Relaxed structures from a DFT study of a neutral C atom on As's site in clean GaAs(001)-β2(2×4)

They can include metastable forms and reference structures, such as a clean host or a free molecule. Learned potentials proposed many of the starting structures, and made any amorphous part.

A slab (As87CGa76H24, net moment 1 μB), relaxed in r2SCAN+rVV10 with the first 56 atoms held:
188
Lattice="15.9741 0 0 0 15.9741 0 0 0 27.5" pbc="T T F"
H 0.833 0 6
H 3.16 0 6
H 7.154 0 6
H 8.82 0 6
H 11.147 0 6
H 15.141 0 6
H 3.16 3.994 6
H 4.827 3.994 6
H 7.154 3.994 6
H 11.147 3.994 6
H 12.814 3.994 6
H 15.141 3.994 6
H 0.833 7.987 6
H 3.16 7.987 6
H 7.154 7.987 6
H 8.82 7.987 6
H 11.147 7.987 6
H 15.141 7.987 6
H 3.16 11.981 6
H 4.827 11.981 6
H 7.154 11.981 6
H 11.147 11.981 6
H 12.814 11.981 6
H 15.141 11.981 6
As 1.997 0 6.994
As 5.99 0 6.994
As 9.984 0 6.994
As 13.977 0 6.994
As 1.997 3.994 6.994
As 5.99 3.994 6.994
As 9.984 3.994 6.994
As 13.977 3.994 6.994
As 1.997 7.987 6.994
As 5.99 7.987 6.994
As 9.984 7.987 6.994
As 13.977 7.987 6.994
As 1.997 11.981 6.994
As 5.99 11.981 6.994
As 9.984 11.981 6.994
As 13.977 11.981 6.994
Ga 1.997 1.997 8.406
Ga 5.99 1.997 8.406
Ga 9.984 1.997 8.406
Ga 13.977 1.997 8.406
Ga 1.997 5.99 8.406
Ga 5.99 5.99 8.406
Ga 9.984 5.99 8.406
Ga 13.977 5.99 8.406
Ga 1.997 9.984 8.406
Ga 5.99 9.984 8.406
Ga 9.984 9.984 8.406
Ga 13.977 9.984 8.406
Ga 1.997 13.977 8.406
Ga 5.99 13.977 8.406
Ga 9.984 13.977 8.406
Ga 13.977 13.977 8.406
As 0.011 2.036 9.828
As 4.007 1.955 9.823
As 8.018 2.038 9.835
As 12 1.953 9.814
As 0.018 5.971 9.807
As 4.016 6.03 9.8
As 8.004 5.964 9.803
As 12 6.032 9.808
As 4.008 9.947 9.825
As 12.001 9.939 9.816
As 0.014 9.99 9.828
As 8.02 9.991 9.837
As 8.002 13.95 9.802
As 0.019 13.956 9.807
As 4.014 14.019 9.802
As 12.001 14.018 9.806
Ga 0.039 0 11.218
Ga 4.036 4.009 11.178
Ga 12.029 3.993 11.179
Ga 8.075 7.948 11.243
Ga 0.018 7.961 11.25
Ga 0.082 11.981 11.233
Ga 4.03 11.999 11.183
Ga 8.092 11.988 11.242
Ga 12.032 11.983 11.169
Ga 8.042 15.963 11.207
Ga 0.057 4.022 11.263
Ga 8.119 4.03 11.271
Ga 4.091 7.972 11.271
Ga 12.075 7.983 11.289
Ga 4.08 15.959 11.278
Ga 12.081 15.969 11.276
As 2.066 4.026 12.616
As 6.052 3.995 12.575
As 14 4.069 12.621
As 2.057 7.959 12.635
As 2.062 12.024 12.63
As 6.045 11.979 12.577
As 10.087 12.013 12.629
As 14.03 11.997 12.585
As 2.047 15.94 12.646
As 10.042 15.936 12.635
As 6.075 -0.001 12.665
As 10.113 4.082 12.669
As 10.074 7.892 12.693
As 14.033 7.919 12.729
As 6.085 7.981 12.668
As 14.062 15.955 12.689
Ga 10.03 2.024 13.94
Ga 10.032 9.976 13.949
Ga 2.083 2.017 13.977
Ga 6.061 2.033 14.029
Ga 14.024 2.06 13.986
Ga 6.111 5.951 14.032
Ga 2.092 10.005 13.972
Ga 6.063 10.014 14.03
Ga 14.022 10.007 13.995
Ga 6.053 13.942 14.024
Ga 1.983 5.972 14.097
Ga 14.039 13.928 14.091
Ga 1.978 13.964 14.136
Ga 10.127 13.96 14.123
Ga 13.761 5.942 14.262
Ga 10.431 5.955 14.311
As 0.101 2.067 15.337
As 11.988 2.118 15.324
As 11.99 9.92 15.345
As 0.109 10.029 15.331
As 4.055 2.052 15.414
As 8.065 2.069 15.403
As 4.065 5.938 15.418
As 8.162 5.921 15.4
As 4.06 10.037 15.418
As 8.067 10.031 15.41
As 4.05 13.927 15.438
As 8.056 13.915 15.427
As 15.919 5.95 15.525
C 12.126 5.962 15.479
As 12.122 13.954 15.604
As 15.951 13.952 15.623
Ga 12.207 7.725 16.513
Ga 12.224 4.235 16.616
Ga 4.032 0.01 16.727
Ga 8.064 0.013 16.692
Ga 4.046 7.986 16.718
Ga 8.076 7.963 16.7
Ga 12.272 0.196 16.793
Ga 15.771 0.169 16.817
Ga 15.851 8.07 16.753
Ga 15.906 3.919 16.934
Ga 4.113 3.997 16.932
Ga 8.023 4.011 16.934
Ga 12.173 11.793 16.935
Ga 4.108 11.977 16.942
Ga 8.004 11.969 16.929
Ga 15.872 11.83 16.968
As 6.059 0.013 18.041
As 10.15 0.023 18.038
As 10.191 7.941 18.001
As 6.064 7.984 18.037
As 1.939 0.025 18.077
As 1.963 8.002 18.077
As 13.944 8.559 18.167
As 13.945 3.427 18.292
As 10.11 4.026 18.284
As 14.006 0.891 18.38
As 2.075 3.985 18.37
As 14.007 11.059 18.419
As 2.064 11.97 18.382
As 10.046 11.964 18.358
As 6.063 3.992 18.462
As 6.063 11.976 18.478
Ga 2.681 1.861 19.446
Ga 9.483 1.912 19.373
Ga 2.665 6.126 19.416
Ga 9.44 6.108 19.368
Ga 2.686 9.848 19.448
Ga 9.492 9.798 19.371
Ga 2.659 14.126 19.414
Ga 9.472 14.127 19.398
Ga 6.073 1.794 19.699
Ga 6.067 6.197 19.69
Ga 6.081 9.76 19.698
Ga 6.075 14.199 19.691
As 4.14 1.247 21.224
As 8.039 1.29 21.179
As 4.124 6.719 21.205
As 8.022 6.711 21.186
As 4.143 9.227 21.224
As 8.047 9.216 21.173
As 4.127 14.713 21.201
As 8.028 14.752 21.19

A slab (As87CGa76H24, net moment 1 μB), relaxed in r2SCAN+rVV10 with the first 56 atoms held:
188
Lattice="15.9741 0 0 0 15.9741 0 0 0 27.5" pbc="T T F"
H 0.833 0 6
H 3.16 0 6
H 7.154 0 6
H 8.82 0 6
H 11.147 0 6
H 15.141 0 6
H 3.16 3.994 6
H 4.827 3.994 6
H 7.154 3.994 6
H 11.147 3.994 6
H 12.814 3.994 6
H 15.141 3.994 6
H 0.833 7.987 6
H 3.16 7.987 6
H 7.154 7.987 6
H 8.82 7.987 6
H 11.147 7.987 6
H 15.141 7.987 6
H 3.16 11.981 6
H 4.827 11.981 6
H 7.154 11.981 6
H 11.147 11.981 6
H 12.814 11.981 6
H 15.141 11.981 6
As 1.997 0 6.994
As 5.99 0 6.994
As 9.984 0 6.994
As 13.977 0 6.994
As 1.997 3.994 6.994
As 5.99 3.994 6.994
As 9.984 3.994 6.994
As 13.977 3.994 6.994
As 1.997 7.987 6.994
As 5.99 7.987 6.994
As 9.984 7.987 6.994
As 13.977 7.987 6.994
As 1.997 11.981 6.994
As 5.99 11.981 6.994
As 9.984 11.981 6.994
As 13.977 11.981 6.994
Ga 1.997 1.997 8.406
Ga 5.99 1.997 8.406
Ga 9.984 1.997 8.406
Ga 13.977 1.997 8.406
Ga 1.997 5.99 8.406
Ga 5.99 5.99 8.406
Ga 9.984 5.99 8.406
Ga 13.977 5.99 8.406
Ga 1.997 9.984 8.406
Ga 5.99 9.984 8.406
Ga 9.984 9.984 8.406
Ga 13.977 9.984 8.406
Ga 1.997 13.977 8.406
Ga 5.99 13.977 8.406
Ga 9.984 13.977 8.406
Ga 13.977 13.977 8.406
As 0.02 2.022 9.817
As 4.007 1.956 9.823
As 8.011 2.026 9.822
As 12.002 1.953 9.817
As 0.014 5.983 9.822
As 4.015 6.033 9.804
As 8.011 5.982 9.819
As 12 6.036 9.806
As 4.007 9.943 9.824
As 12.001 9.94 9.821
As 0.017 10.007 9.82
As 8.014 10.011 9.828
As 0.012 13.934 9.823
As 8.011 13.929 9.819
As 4.014 14.019 9.805
As 12 14.023 9.806
Ga 0.097 4.005 11.231
Ga 4.039 4.009 11.176
Ga 8.101 4.013 11.238
Ga 12.038 4.002 11.163
Ga 0.022 8.004 11.248
Ga 8.081 7.997 11.244
Ga 4.037 11.992 11.178
Ga 12.033 11.994 11.175
Ga 0.048 15.964 11.21
Ga 8.047 15.956 11.199
Ga 4.094 7.976 11.275
Ga 12.083 7.975 11.287
Ga 0.066 11.96 11.269
Ga 8.129 11.97 11.277
Ga 4.092 15.96 11.272
Ga 12.09 15.968 11.276
As 2.076 4.023 12.628
As 6.053 3.995 12.575
As 10.091 4.024 12.624
As 14.041 4.016 12.577
As 2.057 7.953 12.643
As 14.002 11.943 12.629
As 2.069 12.017 12.629
As 6.055 11.979 12.576
As 2.058 15.943 12.642
As 10.047 15.947 12.632
As 6.088 7.986 12.671
As 10.082 8.013 12.697
As 14.036 8.019 12.737
As 10.124 11.962 12.676
As 6.084 15.97 12.666
As 14.074 15.957 12.687
Ga 2.101 2.011 13.98
Ga 6.067 2.03 14.021
Ga 10.038 2.013 13.973
Ga 14.055 2.047 14.006
Ga 6.07 5.954 14.027
Ga 2.059 10 13.974
Ga 6.106 10.019 14.029
Ga 6.068 13.938 14.024
Ga 2.01 5.966 14.113
Ga 10.129 5.981 14.087
Ga 14.03 5.958 14.063
Ga 14.037 13.916 14.059
Ga 2.004 13.963 14.117
Ga 10.128 13.956 14.084
Ga 10.352 10.011 14.17
Ga 13.707 10.029 14.182
As 0.022 10.045 15.295
C 12.003 10.015 15.3
As 0.123 2.046 15.356
As 4.072 2.045 15.423
As 12.018 2.034 15.353
As 8.066 2.056 15.413
As 4.066 5.933 15.44
As 8.073 5.935 15.429
As 4.064 10.033 15.407
As 8.151 10.048 15.382
As 4.064 13.922 15.437
As 8.071 13.905 15.424
As 0 5.938 15.576
As 12.112 6.027 15.571
As 12.115 13.895 15.558
As 15.971 13.946 15.582
Ga 12.115 8.382 16.473
Ga 12.115 11.58 16.587
Ga 4.06 0 16.729
Ga 4.062 7.993 16.718
Ga 8.067 8.013 16.695
Ga 8.079 15.969 16.696
Ga 12.301 0.088 16.799
Ga 15.811 0.122 16.807
Ga 15.93 8.1 16.751
Ga 12.215 3.903 16.943
Ga 4.131 3.984 16.943
Ga 8.021 3.992 16.931
Ga 0 11.855 16.937
Ga 4.125 11.967 16.93
Ga 8.01 11.95 16.926
Ga 15.898 3.867 16.971
As 10.169 0.011 18.042
As 6.069 7.992 18.049
As 10.176 8.044 18.006
As 1.97 0.016 18.08
As 1.992 7.999 18.106
As 13.974 8.797 18.074
As 6.078 15.971 18.051
As 13.962 11.196 18.228
As 10.096 11.932 18.282
As 14.052 0.708 18.408
As 2.091 3.972 18.384
As 10.068 3.978 18.359
As 2.095 11.969 18.396
As 14.046 3.236 18.468
As 6.083 3.977 18.485
As 6.066 11.964 18.472
Ga 9.512 6.152 19.349
Ga 9.508 14.075 19.346
Ga 9.475 1.846 19.437
Ga 2.687 6.107 19.434
Ga 9.44 9.862 19.393
Ga 2.679 14.128 19.428
Ga 2.698 1.849 19.459
Ga 2.701 9.85 19.471
Ga 6.093 1.765 19.719
Ga 6.094 6.197 19.69
Ga 6.08 9.765 19.713
Ga 6.085 14.172 19.691
As 4.154 1.235 21.24
As 8.039 1.195 21.223
As 4.151 6.715 21.215
As 8.068 6.732 21.159
As 4.152 9.224 21.247
As 8.034 9.238 21.209
As 4.148 14.702 21.216
As 8.061 14.658 21.164

A slab (As87CGa76H24, net moment 1 μB), relaxed in r2SCAN+rVV10 with the first 56 atoms held:
188
Lattice="15.9741 0 0 0 15.9741 0 0 0 27.5" pbc="T T F"
H 0.833 0 6
H 3.16 0 6
H 7.154 0 6
H 8.82 0 6
H 11.147 0 6
H 15.141 0 6
H 3.16 3.994 6
H 4.827 3.994 6
H 7.154 3.994 6
H 11.147 3.994 6
H 12.814 3.994 6
H 15.141 3.994 6
H 0.833 7.987 6
H 3.16 7.987 6
H 7.154 7.987 6
H 8.82 7.987 6
H 11.147 7.987 6
H 15.141 7.987 6
H 3.16 11.981 6
H 4.827 11.981 6
H 7.154 11.981 6
H 11.147 11.981 6
H 12.814 11.981 6
H 15.141 11.981 6
As 1.997 0 6.994
As 5.99 0 6.994
As 9.984 0 6.994
As 13.977 0 6.994
As 1.997 3.994 6.994
As 5.99 3.994 6.994
As 9.984 3.994 6.994
As 13.977 3.994 6.994
As 1.997 7.987 6.994
As 5.99 7.987 6.994
As 9.984 7.987 6.994
As 13.977 7.987 6.994
As 1.997 11.981 6.994
As 5.99 11.981 6.994
As 9.984 11.981 6.994
As 13.977 11.981 6.994
Ga 1.997 1.997 8.406
Ga 5.99 1.997 8.406
Ga 9.984 1.997 8.406
Ga 13.977 1.997 8.406
Ga 1.997 5.99 8.406
Ga 5.99 5.99 8.406
Ga 9.984 5.99 8.406
Ga 13.977 5.99 8.406
Ga 1.997 9.984 8.406
Ga 5.99 9.984 8.406
Ga 9.984 9.984 8.406
Ga 13.977 9.984 8.406
Ga 1.997 13.977 8.406
Ga 5.99 13.977 8.406
Ga 9.984 13.977 8.406
Ga 13.977 13.977 8.406
As 0.017 2.018 9.811
As 4.006 1.966 9.817
As 8.012 2.026 9.816
As 12 1.957 9.812
As 0.019 5.974 9.799
As 7.987 6.034 9.824
As 11.998 6.032 9.799
As 4.036 6.092 9.828
As 4.029 9.888 9.848
As 7.996 9.943 9.844
As 11.999 9.942 9.811
As 0.019 9.999 9.81
As 8.003 13.949 9.796
As 0.018 13.956 9.801
As 4.013 14.01 9.797
As 11.999 14.019 9.802
Ga 4.047 4.037 11.147
Ga 4.048 11.967 11.148
Ga 0.087 4.003 11.224
Ga 8.058 4.036 11.206
Ga 12.02 4.002 11.166
Ga 0.088 7.98 11.221
Ga 0.087 11.983 11.224
Ga 8.056 11.966 11.206
Ga 12.02 11.985 11.165
Ga 0.04 15.968 11.213
Ga 8.035 15.96 11.197
Ga 12.029 7.98 11.274
Ga 4.08 15.961 11.253
Ga 12.076 15.968 11.27
Ga 4.392 7.974 11.436
Ga 7.721 7.973 11.409
As 2.073 4.046 12.602
As 10.062 4.046 12.6
As 14.028 4.018 12.562
As 6.039 4.096 12.562
As 2.145 7.952 12.597
C 6.064 7.981 12.596
As 9.952 7.952 12.603
As 6.039 11.876 12.562
As 2.073 11.997 12.602
As 10.062 11.994 12.599
As 14.028 11.996 12.561
As 2.05 15.942 12.626
As 10.038 15.942 12.625
As 6.07 15.97 12.646
As 14.057 7.969 12.657
As 14.058 15.956 12.677
Ga 6.054 6.301 13.749
Ga 6.053 9.662 13.749
Ga 2.081 2.028 13.943
Ga 10.014 2.027 13.943
Ga 6.05 2.082 13.97
Ga 14.036 2.051 13.992
Ga 2.096 9.974 13.956
Ga 10.003 9.975 13.96
Ga 14.037 10.023 13.99
Ga 6.051 13.886 13.969
Ga 14.038 5.95 14.065
Ga 2.005 6.003 14.096
Ga 10.097 5.999 14.099
Ga 1.989 13.946 14.083
Ga 10.108 13.944 14.082
Ga 14.038 13.921 14.066
As 11.991 2.043 15.325
As 0.107 2.054 15.326
As 4.117 5.983 15.317
As 7.986 5.974 15.318
As 0.109 10.028 15.323
As 4.123 9.984 15.303
As 7.978 9.993 15.304
As 11.993 10.018 15.325
As 4.059 2.056 15.37
As 8.04 2.064 15.371
As 4.058 13.912 15.385
As 8.043 13.904 15.386
As 12.107 5.967 15.562
As 15.971 5.963 15.563
As 12.105 13.941 15.561
As 15.969 13.937 15.564
Ga 4.043 0.001 16.666
Ga 8.055 0.001 16.657
Ga 4.029 7.988 16.67
Ga 8.069 7.987 16.661
Ga 12.277 0.12 16.776
Ga 15.793 0.124 16.77
Ga 4.137 4.034 16.839
Ga 7.963 4.034 16.848
Ga 12.283 8.109 16.793
Ga 15.788 8.113 16.783
Ga 4.139 11.927 16.839
Ga 7.962 11.928 16.848
Ga 12.194 3.879 16.931
Ga 15.88 3.881 16.938
Ga 12.193 11.849 16.932
Ga 15.882 11.851 16.938
As 1.958 0.013 18.019
As 6.051 0.001 18
As 10.136 0.015 18.017
As 1.954 8 18.035
As 6.052 7.988 18.005
As 10.14 8.001 18.034
As 2.098 3.997 18.295
As 10.005 3.999 18.298
As 2.099 11.947 18.294
As 10.004 11.948 18.298
As 14.038 0.709 18.379
As 14.034 3.234 18.446
As 6.048 3.996 18.425
As 14.039 8.699 18.399
As 6.049 11.956 18.426
As 14.035 11.226 18.452
Ga 2.663 14.104 19.347
Ga 9.435 14.105 19.348
Ga 2.684 1.865 19.376
Ga 9.415 1.866 19.377
Ga 2.657 6.131 19.376
Ga 9.439 6.132 19.376
Ga 2.678 9.838 19.405
Ga 9.418 9.838 19.406
Ga 6.05 14.176 19.638
Ga 6.049 1.783 19.655
Ga 6.051 6.205 19.657
Ga 6.051 9.754 19.674
As 4.106 14.704 21.15
As 4.114 1.238 21.174
As 7.985 1.239 21.175
As 4.107 6.716 21.175
As 7.993 6.716 21.178
As 4.115 9.224 21.199
As 7.984 9.225 21.202
As 7.994 14.705 21.152

A slab (As87CGa76H24, net moment 1 μB), relaxed in r2SCAN+rVV10 with the first 56 atoms held:
188
Lattice="15.9741 0 0 0 15.9741 0 0 0 27.5" pbc="T T F"
H 0.833 0 6
H 3.16 0 6
H 7.154 0 6
H 8.82 0 6
H 11.147 0 6
H 15.141 0 6
H 3.16 3.994 6
H 4.827 3.994 6
H 7.154 3.994 6
H 11.147 3.994 6
H 12.814 3.994 6
H 15.141 3.994 6
H 0.833 7.987 6
H 3.16 7.987 6
H 7.154 7.987 6
H 8.82 7.987 6
H 11.147 7.987 6
H 15.141 7.987 6
H 3.16 11.981 6
H 4.827 11.981 6
H 7.154 11.981 6
H 11.147 11.981 6
H 12.814 11.981 6
H 15.141 11.981 6
As 1.997 0 6.994
As 5.99 0 6.994
As 9.984 0 6.994
As 13.977 0 6.994
As 1.997 3.994 6.994
As 5.99 3.994 6.994
As 9.984 3.994 6.994
As 13.977 3.994 6.994
As 1.997 7.987 6.994
As 5.99 7.987 6.994
As 9.984 7.987 6.994
As 13.977 7.987 6.994
As 1.997 11.981 6.994
As 5.99 11.981 6.994
As 9.984 11.981 6.994
As 13.977 11.981 6.994
Ga 1.997 1.997 8.406
Ga 5.99 1.997 8.406
Ga 9.984 1.997 8.406
Ga 13.977 1.997 8.406
Ga 1.997 5.99 8.406
Ga 5.99 5.99 8.406
Ga 9.984 5.99 8.406
Ga 13.977 5.99 8.406
Ga 1.997 9.984 8.406
Ga 5.99 9.984 8.406
Ga 9.984 9.984 8.406
Ga 13.977 9.984 8.406
Ga 1.997 13.977 8.406
Ga 5.99 13.977 8.406
Ga 9.984 13.977 8.406
Ga 13.977 13.977 8.406
As 0.018 2.019 9.811
As 4.005 1.962 9.819
As 8.01 2.023 9.816
As 12 1.96 9.809
As 0.018 5.973 9.799
As 4.015 6.03 9.797
As 8.025 6.035 9.832
As 11.981 6.082 9.829
As 4.007 9.949 9.818
As 11.983 9.894 9.84
As 0.017 10.004 9.809
As 8.003 13.944 9.799
As 0.019 13.956 9.802
As 4.013 14.015 9.798
As 11.999 14.012 9.801
As 8.035 9.939 9.853
Ga 12.004 4.022 11.137
Ga 12.003 11.963 11.144
Ga 0.073 4.002 11.225
Ga 4.034 4.011 11.179
Ga 8.096 4.032 11.201
Ga 15.96 7.982 11.215
Ga 0.073 11.985 11.227
Ga 4.034 11.995 11.18
Ga 8.103 11.962 11.21
Ga 0.036 15.968 11.212
Ga 8.039 15.957 11.197
Ga 4.129 7.975 11.263
Ga 4.078 15.961 11.263
Ga 12.069 15.968 11.262
Ga 8.366 7.967 11.417
Ga 11.746 7.978 11.45
As 2.059 4.034 12.611
As 6.054 4.011 12.557
As 14.014 4.027 12.553
As 10.072 4.118 12.6
As 2.049 7.957 12.608
As 6.161 7.984 12.624
C 10.047 7.967 12.589
As 13.954 7.972 12.633
As 10.077 11.9 12.619
As 2.058 12.013 12.614
As 6.054 11.964 12.557
As 14.014 11.988 12.557
As 2.046 15.943 12.631
As 10.036 15.942 12.626
As 6.071 15.971 12.65
As 14.053 15.958 12.672
Ga 10.034 9.66 13.722
Ga 10.086 6.314 13.811
Ga 10.013 2.066 13.927
Ga 2.08 2.02 13.961
Ga 6.05 2.042 13.995
Ga 14.032 2.059 13.979
Ga 6.06 5.982 14.01
Ga 2.082 9.993 13.959
Ga 6.066 9.99 14.009
Ga 14.016 10.007 13.987
Ga 6.05 13.929 13.995
Ga 1.985 5.986 14.095
Ga 14.015 5.969 14.052
Ga 10.109 13.901 14.066
Ga 14.033 13.918 14.054
Ga 1.983 13.959 14.105
As 11.985 2.045 15.307
As 0.099 2.056 15.327
As 8.114 5.973 15.322
As 0.096 10.029 15.32
As 8.118 10 15.308
As 11.934 9.981 15.255
As 4.054 2.052 15.393
As 8.053 2.066 15.375
As 4.049 5.943 15.406
As 4.057 10.029 15.392
As 4.05 13.92 15.41
As 8.056 13.906 15.392
As 12.027 6.011 15.459
As 12.099 13.943 15.547
As 15.954 5.967 15.552
As 15.955 13.949 15.571
Ga 4.036 0.003 16.695
Ga 8.072 0.002 16.662
Ga 4.033 7.989 16.707
Ga 8.055 7.99 16.66
Ga 12.287 8.101 16.741
Ga 12.27 0.127 16.766
Ga 15.782 0.136 16.783
Ga 15.788 8.112 16.779
Ga 12.164 3.927 16.858
Ga 15.871 3.892 16.93
Ga 4.105 3.998 16.909
Ga 8.035 4.034 16.855
Ga 12.154 11.823 16.866
Ga 8.029 11.931 16.858
Ga 15.864 11.855 16.932
Ga 4.103 11.968 16.911
As 1.945 0.016 18.045
As 6.064 0.004 18.004
As 10.146 0.017 18.025
As 6.058 7.989 18.019
As 10.147 8.003 18.018
As 1.944 8.001 18.054
As 2.064 3.985 18.347
As 10.042 3.999 18.327
As 2.059 11.964 18.349
As 10.036 11.957 18.33
As 14.017 0.751 18.373
As 13.997 3.284 18.403
As 6.078 4.003 18.415
As 14.02 8.691 18.369
As 13.991 11.212 18.399
As 6.074 11.954 18.418
Ga 2.674 1.859 19.412
Ga 9.444 1.868 19.393
Ga 2.651 6.13 19.396
Ga 9.455 6.144 19.375
Ga 2.669 9.841 19.425
Ga 9.437 9.831 19.405
Ga 2.654 14.115 19.383
Ga 9.46 14.111 19.366
Ga 6.077 14.175 19.64
Ga 6.077 1.79 19.655
Ga 6.063 6.199 19.665
Ga 6.061 9.763 19.682
As 4.143 1.242 21.181
As 8.004 1.244 21.185
As 4.118 6.718 21.181
As 8.006 6.719 21.18
As 4.125 9.227 21.205
As 7.997 9.227 21.203
As 4.134 14.707 21.157
As 8.012 14.71 21.164

A slab (As87CGa76H24, net moment 1 μB), relaxed in r2SCAN+rVV10 with the first 56 atoms held:
188
Lattice="15.9741 0 0 0 15.9741 0 0 0 27.5" pbc="T T F"
H 0.833 0 6
H 3.16 0 6
H 7.154 0 6
H 8.82 0 6
H 11.147 0 6
H 15.141 0 6
H 3.16 3.994 6
H 4.827 3.994 6
H 7.154 3.994 6
H 11.147 3.994 6
H 12.814 3.994 6
H 15.141 3.994 6
H 0.833 7.987 6
H 3.16 7.987 6
H 7.154 7.987 6
H 8.82 7.987 6
H 11.147 7.987 6
H 15.141 7.987 6
H 3.16 11.981 6
H 4.827 11.981 6
H 7.154 11.981 6
H 11.147 11.981 6
H 12.814 11.981 6
H 15.141 11.981 6
As 1.997 0 6.994
As 5.99 0 6.994
As 9.984 0 6.994
As 13.977 0 6.994
As 1.997 3.994 6.994
As 5.99 3.994 6.994
As 9.984 3.994 6.994
As 13.977 3.994 6.994
As 1.997 7.987 6.994
As 5.99 7.987 6.994
As 9.984 7.987 6.994
As 13.977 7.987 6.994
As 1.997 11.981 6.994
As 5.99 11.981 6.994
As 9.984 11.981 6.994
As 13.977 11.981 6.994
Ga 1.997 1.997 8.406
Ga 5.99 1.997 8.406
Ga 9.984 1.997 8.406
Ga 13.977 1.997 8.406
Ga 1.997 5.99 8.406
Ga 5.99 5.99 8.406
Ga 9.984 5.99 8.406
Ga 13.977 5.99 8.406
Ga 1.997 9.984 8.406
Ga 5.99 9.984 8.406
Ga 9.984 9.984 8.406
Ga 13.977 9.984 8.406
Ga 1.997 13.977 8.406
Ga 5.99 13.977 8.406
Ga 9.984 13.977 8.406
Ga 13.977 13.977 8.406
As 0.019 2.015 9.811
As 11.999 1.956 9.811
As 7.994 2.069 9.847
As 7.985 5.913 9.826
As 0.02 5.973 9.8
As 4.037 5.958 9.833
As 11.998 6.034 9.8
As 4.005 9.939 9.816
As 12 9.94 9.813
As 0.017 10.001 9.812
As 8.012 9.999 9.816
As 0.018 13.96 9.801
As 4.013 14.023 9.796
As 8.003 13.96 9.795
As 11.999 14.024 9.802
As 4.029 2.026 9.852
Ga 4.094 0.014 11.235
Ga 8.014 0.01 11.184
Ga 0.131 4.001 11.222
Ga 11.974 4.001 11.164
Ga 4.092 7.944 11.235
Ga 8.015 7.947 11.184
Ga 0.046 7.979 11.22
Ga 0.083 11.987 11.22
Ga 4.026 11.995 11.163
Ga 8.08 11.994 11.222
Ga 12.026 11.988 11.159
Ga 0.046 15.969 11.219
Ga 12.067 7.979 11.275
Ga 12.067 15.971 11.275
Ga 4.361 4.007 11.387
Ga 7.744 4.005 11.418
C 6.046 3.997 12.541
As 14.028 4.014 12.541
As 6.067 0.095 12.646
As 2.151 4.03 12.582
As 9.971 4.029 12.568
As 2.061 7.938 12.623
As 6.067 7.889 12.646
As 10.025 7.939 12.622
As 2.061 12.014 12.611
As 6.039 11.982 12.553
As 10.076 12.013 12.608
As 14.027 12 12.564
As 2.061 15.958 12.623
As 10.025 15.956 12.622
As 14.056 7.964 12.675
As 14.056 15.96 12.674
Ga 6.047 2.357 13.746
Ga 6.048 5.634 13.748
Ga 2.082 9.988 13.948
Ga 10.014 9.988 13.947
Ga 2.09 2.041 13.959
Ga 10.001 2.041 13.954
Ga 14.034 2.056 13.987
Ga 6.047 9.97 13.97
Ga 14.035 10.028 13.993
Ga 6.048 13.99 13.969
Ga 1.999 5.942 14.099
Ga 10.093 5.939 14.092
Ga 14.036 5.928 14.062
Ga 14.036 13.93 14.067
Ga 1.99 13.972 14.088
Ga 10.107 13.969 14.086
As 11.99 2.044 15.321
As 0.102 2.053 15.324
As 4.118 2.093 15.305
As 7.978 2.1 15.305
As 4.112 5.892 15.32
As 7.986 5.885 15.32
As 0.105 10.029 15.328
As 11.992 10.018 15.328
As 4.06 10.026 15.374
As 8.036 10.035 15.372
As 4.059 13.931 15.389
As 8.039 13.923 15.387
As 15.965 5.948 15.564
As 12.104 5.952 15.557
As 12.105 13.949 15.563
As 15.967 13.945 15.565
Ga 4.075 0.047 16.625
Ga 8.02 0.045 16.615
Ga 4.073 7.945 16.626
Ga 8.022 7.946 16.615
Ga 12.271 0.127 16.782
Ga 15.795 0.13 16.777
Ga 12.273 8.097 16.784
Ga 15.794 8.102 16.778
Ga 12.195 3.869 16.934
Ga 15.873 3.871 16.944
Ga 4.098 3.989 16.87
Ga 7.999 3.988 16.877
Ga 12.191 11.856 16.929
Ga 15.879 11.858 16.936
Ga 4.109 11.975 16.887
Ga 7.988 11.976 16.894
As 1.987 0.037 17.987
As 6.05 0.014 18.004
As 10.104 0.037 17.984
As 1.985 7.981 17.989
As 6.051 7.976 18.004
As 10.105 7.983 17.986
As 2.072 3.981 18.33
As 10.026 3.982 18.332
As 2.074 11.967 18.329
As 10.025 11.968 18.331
As 14.034 0.706 18.384
As 6.047 3.983 18.424
As 14.036 8.692 18.385
As 14.033 11.22 18.444
As 6.047 11.971 18.437
As 14.031 3.232 18.454
Ga 2.664 14.133 19.345
Ga 9.432 14.133 19.346
Ga 2.677 1.859 19.399
Ga 9.419 1.86 19.398
Ga 2.657 6.126 19.369
Ga 9.435 6.127 19.368
Ga 2.686 9.827 19.376
Ga 9.407 9.827 19.375
Ga 6.049 14.19 19.648
Ga 6.049 1.789 19.67
Ga 6.05 6.184 19.654
Ga 6.05 9.757 19.664
As 4.114 1.242 21.191
As 7.983 1.242 21.192
As 4.106 6.715 21.167
As 7.991 6.715 21.171
As 4.112 9.221 21.183
As 7.986 9.222 21.186
As 4.102 14.71 21.157
As 7.995 14.71 21.16
